Relaxed structures from a DFT study of CH3F adsorbed on Si-terminated CoSi2(111)

They can include metastable forms and reference structures, such as a clean host or a free molecule. Learned potentials proposed many of the starting structures, and made any amorphous part.

A slab (CCo36FH3Si72), relaxed in rev-vdW-DF2 with the first 54 atoms held:
113
Lattice="11.3475 0 0 -5.6737 9.8272 0 0 0 27.5" pbc="T T F"
Si 0 2.184 6
Si 3.783 2.184 6
Si 7.565 2.184 6
Si -1.891 5.46 6
Si 1.891 5.46 6
Si 5.674 5.46 6
Si -3.782 8.735 6
Si 0 8.735 6
Si 3.783 8.735 6
Co 1.891 1.092 6.772
Co 5.674 1.092 6.772
Co 9.456 1.092 6.772
Co 0 4.368 6.772
Co 3.783 4.368 6.772
Co 7.565 4.368 6.772
Co -1.891 7.643 6.772
Co 1.891 7.643 6.772
Co 5.674 7.643 6.772
Si 0 0 7.544
Si 3.783 0 7.544
Si 7.565 0 7.544
Si -1.891 3.276 7.544
Si 1.891 3.276 7.544
Si 5.674 3.276 7.544
Si -3.783 6.552 7.544
Si 0 6.552 7.544
Si 3.783 6.552 7.544
Si 1.891 1.092 9.088
Si 5.674 1.092 9.088
Si 9.456 1.092 9.088
Si 0 4.368 9.088
Si 3.783 4.368 9.088
Si 7.565 4.368 9.088
Si -1.891 7.643 9.088
Si 1.891 7.643 9.088
Si 5.674 7.643 9.088
Co 0 0 9.861
Co 3.783 0 9.861
Co 7.565 0 9.861
Co -1.891 3.276 9.861
Co 1.891 3.276 9.861
Co 5.674 3.276 9.861
Co -3.783 6.552 9.861
Co 0 6.552 9.861
Co 3.783 6.552 9.861
Si 0 2.184 10.633
Si 3.783 2.184 10.633
Si 7.565 2.184 10.633
Si -1.891 5.46 10.633
Si 1.891 5.46 10.633
Si 5.674 5.46 10.633
Si -3.782 8.735 10.633
Si 0 8.735 10.633
Si 3.783 8.735 10.633
Si -1.856 3.255 12.193
Si 1.927 3.254 12.193
Si 5.71 3.255 12.193
Si -3.747 6.532 12.193
Si 0.035 6.531 12.193
Si 3.819 6.531 12.193
Si -5.638 9.805 12.193
Si -1.855 9.806 12.193
Si 1.927 9.807 12.194
Co 0.033 2.163 12.937
Co 3.816 2.164 12.937
Co 7.598 2.165 12.939
Co -1.86 5.442 12.937
Co 1.924 5.441 12.938
Co 5.707 5.441 12.937
Co -3.75 8.717 12.939
Co 0.033 8.716 12.938
Co 3.815 8.716 12.938
Si 1.919 1.077 13.715
Si 5.701 1.076 13.714
Si 9.483 1.076 13.714
Si 0.027 4.351 13.706
Si 3.81 4.351 13.711
Si 7.592 4.352 13.714
Si -1.864 7.628 13.714
Si 1.918 7.628 13.713
Si 5.701 7.628 13.714
Si 0.028 2.165 15.255
Si 3.812 2.167 15.255
Si 7.593 2.167 15.257
Si -1.865 5.444 15.255
Si 1.919 5.442 15.257
Si 5.703 5.443 15.254
Si -3.753 8.72 15.257
Si 0.028 8.718 15.256
Si 3.811 8.719 15.255
Co 1.918 1.079 16.019
Co 5.701 1.076 16.017
Co 9.482 1.075 16.017
Co 0.024 4.351 16.003
Co 3.81 4.351 16.012
Co 7.591 4.352 16.017
Co -1.863 7.628 16.018
Co 1.918 7.627 16.017
Co 5.702 7.629 16.017
Si -1.869 3.264 16.694
Si 1.911 3.268 16.694
Si 5.693 3.264 16.695
Si -3.76 6.539 16.696
Si 0.023 6.535 16.697
Si 3.805 6.539 16.684
Si -5.652 9.816 16.697
Si -1.87 9.815 16.697
Si 1.912 9.813 16.697
F 1.629 4.776 19.488
H 3.654 4.823 19.71
H 2.788 6.388 19.941
C 2.759 5.305 20.128
H 2.676 5.102 21.204

A slab (CCo36FH3Si72), relaxed in rev-vdW-DF2 with the first 54 atoms held:
113
Lattice="11.3475 0 0 -5.6737 9.8272 0 0 0 27.5" pbc="T T F"
Si 0 2.184 6
Si 3.783 2.184 6
Si 7.565 2.184 6
Si -1.891 5.46 6
Si 1.891 5.46 6
Si 5.674 5.46 6
Si -3.782 8.735 6
Si 0 8.735 6
Si 3.783 8.735 6
Co 1.891 1.092 6.772
Co 5.674 1.092 6.772
Co 9.456 1.092 6.772
Co 0 4.368 6.772
Co 3.783 4.368 6.772
Co 7.565 4.368 6.772
Co -1.891 7.643 6.772
Co 1.891 7.643 6.772
Co 5.674 7.643 6.772
Si 0 0 7.544
Si 3.783 0 7.544
Si 7.565 0 7.544
Si -1.891 3.276 7.544
Si 1.891 3.276 7.544
Si 5.674 3.276 7.544
Si -3.783 6.552 7.544
Si 0 6.552 7.544
Si 3.783 6.552 7.544
Si 1.891 1.092 9.088
Si 5.674 1.092 9.088
Si 9.456 1.092 9.088
Si 0 4.368 9.088
Si 3.783 4.368 9.088
Si 7.565 4.368 9.088
Si -1.891 7.643 9.088
Si 1.891 7.643 9.088
Si 5.674 7.643 9.088
Co 0 0 9.861
Co 3.783 0 9.861
Co 7.565 0 9.861
Co -1.891 3.276 9.861
Co 1.891 3.276 9.861
Co 5.674 3.276 9.861
Co -3.783 6.552 9.861
Co 0 6.552 9.861
Co 3.783 6.552 9.861
Si 0 2.184 10.633
Si 3.783 2.184 10.633
Si 7.565 2.184 10.633
Si -1.891 5.46 10.633
Si 1.891 5.46 10.633
Si 5.674 5.46 10.633
Si -3.782 8.735 10.633
Si 0 8.735 10.633
Si 3.783 8.735 10.633
Si -1.856 3.256 12.193
Si 1.927 3.255 12.193
Si 5.71 3.255 12.193
Si -3.747 6.53 12.193
Si 0.036 6.531 12.194
Si 3.819 6.53 12.193
Si -5.638 9.806 12.193
Si -1.855 9.807 12.193
Si 1.927 9.807 12.193
Co 0.032 2.166 12.936
Co 3.816 2.166 12.937
Co 7.598 2.166 12.938
Co -1.859 5.441 12.938
Co 1.924 5.441 12.938
Co 5.707 5.44 12.938
Co -3.749 8.716 12.936
Co 0.033 8.717 12.938
Co 3.814 8.716 12.936
Si 1.918 1.076 13.709
Si 5.701 1.077 13.713
Si 9.484 1.076 13.712
Si 0.027 4.352 13.713
Si 3.81 4.352 13.714
Si 7.592 4.352 13.715
Si -1.864 7.628 13.713
Si 1.918 7.628 13.714
Si 5.701 7.628 13.711
Si 0.028 2.17 15.254
Si 3.812 2.168 15.255
Si 7.594 2.168 15.256
Si -1.863 5.443 15.257
Si 1.92 5.443 15.257
Si 5.703 5.443 15.256
Si -3.752 8.718 15.254
Si 0.028 8.719 15.256
Si 3.809 8.718 15.255
Co 1.918 1.077 16.009
Co 5.7 1.077 16.016
Co 9.485 1.075 16.014
Co 0.027 4.353 16.016
Co 3.809 4.352 16.017
Co 7.593 4.352 16.019
Co -1.864 7.628 16.016
Co 1.917 7.628 16.017
Co 5.7 7.631 16.013
Si -1.868 3.261 16.697
Si 1.911 3.261 16.696
Si 5.695 3.263 16.696
Si -3.763 6.542 16.697
Si 0.021 6.539 16.697
Si 3.805 6.54 16.693
Si -5.647 9.818 16.69
Si -1.873 9.816 16.695
Si 1.913 9.816 16.692
H 3.563 9.279 19.393
F 5.551 9.715 19.546
H 4.659 7.894 19.762
C 4.444 8.952 19.963
H 4.298 9.124 21.037

A slab (CCo36FH3Si72), relaxed in rev-vdW-DF2 with the first 54 atoms held:
113
Lattice="11.3475 0 0 -5.6737 9.8272 0 0 0 27.5" pbc="T T F"
Si 0 2.184 6
Si 3.783 2.184 6
Si 7.565 2.184 6
Si -1.891 5.46 6
Si 1.891 5.46 6
Si 5.674 5.46 6
Si -3.782 8.735 6
Si 0 8.735 6
Si 3.783 8.735 6
Co 1.891 1.092 6.772
Co 5.674 1.092 6.772
Co 9.456 1.092 6.772
Co 0 4.368 6.772
Co 3.783 4.368 6.772
Co 7.565 4.368 6.772
Co -1.891 7.643 6.772
Co 1.891 7.643 6.772
Co 5.674 7.643 6.772
Si 0 0 7.544
Si 3.783 0 7.544
Si 7.565 0 7.544
Si -1.891 3.276 7.544
Si 1.891 3.276 7.544
Si 5.674 3.276 7.544
Si -3.783 6.552 7.544
Si 0 6.552 7.544
Si 3.783 6.552 7.544
Si 1.891 1.092 9.088
Si 5.674 1.092 9.088
Si 9.456 1.092 9.088
Si 0 4.368 9.088
Si 3.783 4.368 9.088
Si 7.565 4.368 9.088
Si -1.891 7.643 9.088
Si 1.891 7.643 9.088
Si 5.674 7.643 9.088
Co 0 0 9.861
Co 3.783 0 9.861
Co 7.565 0 9.861
Co -1.891 3.276 9.861
Co 1.891 3.276 9.861
Co 5.674 3.276 9.861
Co -3.783 6.552 9.861
Co 0 6.552 9.861
Co 3.783 6.552 9.861
Si 0 2.184 10.633
Si 3.783 2.184 10.633
Si 7.565 2.184 10.633
Si -1.891 5.46 10.633
Si 1.891 5.46 10.633
Si 5.674 5.46 10.633
Si -3.782 8.735 10.633
Si 0 8.735 10.633
Si 3.783 8.735 10.633
Si -1.855 3.255 12.193
Si 1.928 3.255 12.194
Si 5.71 3.255 12.193
Si -3.746 6.531 12.193
Si 0.037 6.532 12.193
Si 3.818 6.531 12.193
Si -5.638 9.807 12.193
Si -1.854 9.807 12.193
Si 1.927 9.807 12.193
Co 0.033 2.165 12.938
Co 3.816 2.165 12.939
Co 7.598 2.165 12.939
Co -1.857 5.44 12.937
Co 1.924 5.441 12.938
Co 5.706 5.44 12.936
Co -3.749 8.717 12.936
Co 0.034 8.717 12.938
Co 3.815 8.717 12.937
Si 1.919 1.077 13.713
Si 5.702 1.076 13.715
Si 9.484 1.076 13.714
Si 0.028 4.352 13.714
Si 3.81 4.352 13.713
Si 7.593 4.353 13.712
Si -1.864 7.628 13.71
Si 1.919 7.628 13.714
Si 5.702 7.628 13.709
Si 0.029 2.168 15.257
Si 3.812 2.167 15.258
Si 7.594 2.168 15.257
Si -1.86 5.442 15.254
Si 1.921 5.443 15.256
Si 5.701 5.442 15.255
Si -3.753 8.721 15.254
Si 0.029 8.72 15.256
Si 3.811 8.72 15.255
Co 1.919 1.077 16.016
Co 5.701 1.077 16.019
Co 9.484 1.076 16.017
Co 0.028 4.352 16.018
Co 3.81 4.352 16.016
Co 7.593 4.356 16.015
Co -1.865 7.627 16.012
Co 1.92 7.628 16.017
Co 5.701 7.628 16.01
Si -1.87 3.263 16.694
Si 1.914 3.264 16.697
Si 5.698 3.267 16.698
Si -3.765 6.543 16.691
Si 0.022 6.541 16.691
Si 3.807 6.54 16.696
Si -5.65 9.813 16.696
Si -1.871 9.812 16.697
Si 1.914 9.815 16.696
H -2.067 5.149 19.362
F -3.572 6.516 19.551
H -1.572 6.826 19.805
C -2.316 6.034 19.965
H -2.386 5.772 21.029

A slab (CCo36FH3Si72), relaxed in rev-vdW-DF2 with the first 54 atoms held:
113
Lattice="11.3475 0 0 -5.6737 9.8272 0 0 0 27.5" pbc="T T F"
Si 0 2.184 6
Si 3.783 2.184 6
Si 7.565 2.184 6
Si -1.891 5.46 6
Si 1.891 5.46 6
Si 5.674 5.46 6
Si -3.782 8.735 6
Si 0 8.735 6
Si 3.783 8.735 6
Co 1.891 1.092 6.772
Co 5.674 1.092 6.772
Co 9.456 1.092 6.772
Co 0 4.368 6.772
Co 3.783 4.368 6.772
Co 7.565 4.368 6.772
Co -1.891 7.643 6.772
Co 1.891 7.643 6.772
Co 5.674 7.643 6.772
Si 0 0 7.544
Si 3.783 0 7.544
Si 7.565 0 7.544
Si -1.891 3.276 7.544
Si 1.891 3.276 7.544
Si 5.674 3.276 7.544
Si -3.783 6.552 7.544
Si 0 6.552 7.544
Si 3.783 6.552 7.544
Si 1.891 1.092 9.088
Si 5.674 1.092 9.088
Si 9.456 1.092 9.088
Si 0 4.368 9.088
Si 3.783 4.368 9.088
Si 7.565 4.368 9.088
Si -1.891 7.643 9.088
Si 1.891 7.643 9.088
Si 5.674 7.643 9.088
Co 0 0 9.861
Co 3.783 0 9.861
Co 7.565 0 9.861
Co -1.891 3.276 9.861
Co 1.891 3.276 9.861
Co 5.674 3.276 9.861
Co -3.783 6.552 9.861
Co 0 6.552 9.861
Co 3.783 6.552 9.861
Si 0 2.184 10.633
Si 3.783 2.184 10.633
Si 7.565 2.184 10.633
Si -1.891 5.46 10.633
Si 1.891 5.46 10.633
Si 5.674 5.46 10.633
Si -3.782 8.735 10.633
Si 0 8.735 10.633
Si 3.783 8.735 10.633
Si -1.855 3.254 12.193
Si 1.927 3.255 12.193
Si 5.71 3.255 12.193
Si -3.746 6.53 12.193
Si 0.036 6.53 12.193
Si 3.819 6.531 12.194
Si -5.638 9.807 12.193
Si -1.855 9.807 12.193
Si 1.928 9.807 12.193
Co 0.033 2.165 12.938
Co 3.815 2.166 12.936
Co 7.599 2.165 12.938
Co -1.858 5.44 12.937
Co 1.924 5.441 12.938
Co 5.707 5.441 12.938
Co -3.75 8.716 12.936
Co 0.034 8.716 12.936
Co 3.815 8.717 12.939
Si 1.92 1.076 13.712
Si 5.701 1.076 13.711
Si 9.484 1.076 13.715
Si 0.027 4.352 13.714
Si 3.81 4.352 13.714
Si 7.593 4.352 13.714
Si -1.864 7.628 13.71
Si 1.919 7.628 13.713
Si 5.701 7.628 13.713
Si 0.029 2.167 15.256
Si 3.812 2.169 15.255
Si 7.594 2.167 15.256
Si -1.862 5.442 15.255
Si 1.92 5.443 15.256
Si 5.703 5.443 15.257
Si -3.756 8.718 15.255
Si 0.031 8.718 15.254
Si 3.812 8.719 15.257
Co 1.922 1.076 16.014
Co 5.699 1.076 16.013
Co 9.484 1.076 16.019
Co 0.027 4.353 16.016
Co 3.81 4.353 16.017
Co 7.593 4.352 16.017
Co -1.864 7.628 16.01
Co 1.919 7.628 16.016
Co 5.701 7.628 16.016
Si -1.869 3.263 16.696
Si 1.912 3.263 16.693
Si 5.696 3.262 16.692
Si -3.759 6.541 16.696
Si 0.02 6.541 16.695
Si 3.805 6.539 16.697
Si -5.648 9.815 16.698
Si -1.869 9.809 16.691
Si 1.91 9.815 16.697
H 3.28 2.139 19.388
F 3.822 0.179 19.552
H 5.016 1.82 19.762
C 3.979 1.516 19.963
H 3.756 1.57 21.036

A slab (CCo36FH3Si72), relaxed in rev-vdW-DF2 with the first 54 atoms held:
113
Lattice="11.3475 0 0 -5.6737 9.8272 0 0 0 27.5" pbc="T T F"
Si 0 2.184 6
Si 3.783 2.184 6
Si 7.565 2.184 6
Si -1.891 5.46 6
Si 1.891 5.46 6
Si 5.674 5.46 6
Si -3.782 8.735 6
Si 0 8.735 6
Si 3.783 8.735 6
Co 1.891 1.092 6.772
Co 5.674 1.092 6.772
Co 9.456 1.092 6.772
Co 0 4.368 6.772
Co 3.783 4.368 6.772
Co 7.565 4.368 6.772
Co -1.891 7.643 6.772
Co 1.891 7.643 6.772
Co 5.674 7.643 6.772
Si 0 0 7.544
Si 3.783 0 7.544
Si 7.565 0 7.544
Si -1.891 3.276 7.544
Si 1.891 3.276 7.544
Si 5.674 3.276 7.544
Si -3.783 6.552 7.544
Si 0 6.552 7.544
Si 3.783 6.552 7.544
Si 1.891 1.092 9.088
Si 5.674 1.092 9.088
Si 9.456 1.092 9.088
Si 0 4.368 9.088
Si 3.783 4.368 9.088
Si 7.565 4.368 9.088
Si -1.891 7.643 9.088
Si 1.891 7.643 9.088
Si 5.674 7.643 9.088
Co 0 0 9.861
Co 3.783 0 9.861
Co 7.565 0 9.861
Co -1.891 3.276 9.861
Co 1.891 3.276 9.861
Co 5.674 3.276 9.861
Co -3.783 6.552 9.861
Co 0 6.552 9.861
Co 3.783 6.552 9.861
Si 0 2.184 10.633
Si 3.783 2.184 10.633
Si 7.565 2.184 10.633
Si -1.891 5.46 10.633
Si 1.891 5.46 10.633
Si 5.674 5.46 10.633
Si -3.782 8.735 10.633
Si 0 8.735 10.633
Si 3.783 8.735 10.633
Si -1.855 3.255 12.193
Si 1.927 3.255 12.193
Si 5.71 3.255 12.193
Si -3.746 6.531 12.193
Si 0.037 6.531 12.193
Si 3.818 6.531 12.193
Si -5.638 9.806 12.194
Si -1.855 9.806 12.193
Si 1.927 9.805 12.193
Co 0.033 2.165 12.938
Co 3.815 2.164 12.936
Co 7.598 2.164 12.936
Co -1.858 5.441 12.937
Co 1.924 5.441 12.938
Co 5.706 5.441 12.936
Co -3.749 8.716 12.938
Co 0.033 8.715 12.938
Co 3.815 8.716 12.939
Si 1.919 1.076 13.714
Si 5.701 1.077 13.711
Si 9.484 1.076 13.713
Si 0.027 4.352 13.714
Si 3.811 4.351 13.712
Si 7.592 4.351 13.71
Si -1.864 7.627 13.714
Si 1.919 7.627 13.715
Si 5.701 7.627 13.713
Si 0.028 2.167 15.256
Si 3.81 2.166 15.255
Si 7.595 2.166 15.254
Si -1.862 5.443 15.255
Si 1.921 5.443 15.256
Si 5.702 5.445 15.255
Si -3.754 8.718 15.257
Si 0.029 8.718 15.256
Si 3.811 8.718 15.257
Co 1.918 1.076 16.017
Co 5.7 1.078 16.012
Co 9.484 1.076 16.016
Co 3.812 4.349 16.014
Co 0.027 4.352 16.016
Co 7.592 4.352 16.01
Co -1.864 7.627 16.017
Co 1.919 7.627 16.019
Co 5.701 7.628 16.016
Si -1.872 3.264 16.695
Si 1.913 3.264 16.693
Si 5.701 3.265 16.691
Si -3.762 6.536 16.696
Si 0.022 6.538 16.696
Si 3.806 6.536 16.698
Si -5.652 9.814 16.697
Si -1.868 9.814 16.692
Si 1.911 9.817 16.697
H 3.586 2.584 19.372
F 5.542 3.138 19.554
H 4.753 1.272 19.788
C 4.474 2.32 19.965
H 4.296 2.503 21.032
